Relaxed crystal structures

MnPd (P4/mmm), no spin, relaxed in r2SCAN:
{"group": "P4/mmm", "cell": {"a": 7.769, "c": 11.397}, "sites": [["Mn", "2g", 0, 0, 0.3405], ["Mn", "4l", 0.353, 0, 0], ["Mn", "4j", 0.289, 0.289, 0], ["Mn", "8s", 0.3469, 0, 0.3377], ["Mn", "8r", 0.3614, 0.3614, 0.3317], ["Pd", "2h", 0.5, 0.5, 0.12], ["Pd", "4o", 0.183, 0.5, 0.5], ["Pd", "4k", 0.1673, 0.1673, 0.5], ["Pd", "8t", 0.1686, 0.5, 0.1662], ["Pd", "8r", 0.1678, 0.1678, 0.1856]]}

Mn3Pd (Pmmm), relaxed in r2SCAN:
{"group": "Pmmm", "cell": {"a": 3.002, "b": 3.44, "c": 5.711}, "sites": [["Pd", "1a", 0, 0, 0], ["Mn", "1c", 0, 0, 0.5], ["Mn", "2t", 0.5, 0.5, 0.2474]]}

Mn4Pd (Immm), relaxed in r2SCAN:
{"group": "Immm", "cell": {"a": 3.058, "b": 3.358, "c": 14.414}, "sites": [["Pd", "2a", 0, 0, 0], ["Mn", "4i", 0, 0, 0.1988], ["Mn", "4i", 0, 0, 0.4017]]}

Mn5Pd2 (Immm), relaxed in r2SCAN:
{"group": "Immm", "cell": {"a": 2.946, "b": 3.532, "c": 19.847}, "sites": [["Mn", "2a", 0, 0, 0], ["Mn", "4i", 0, 0, 0.4275], ["Mn", "4i", 0, 0, 0.2853], ["Pd", "4i", 0, 0, 0.1431]]}
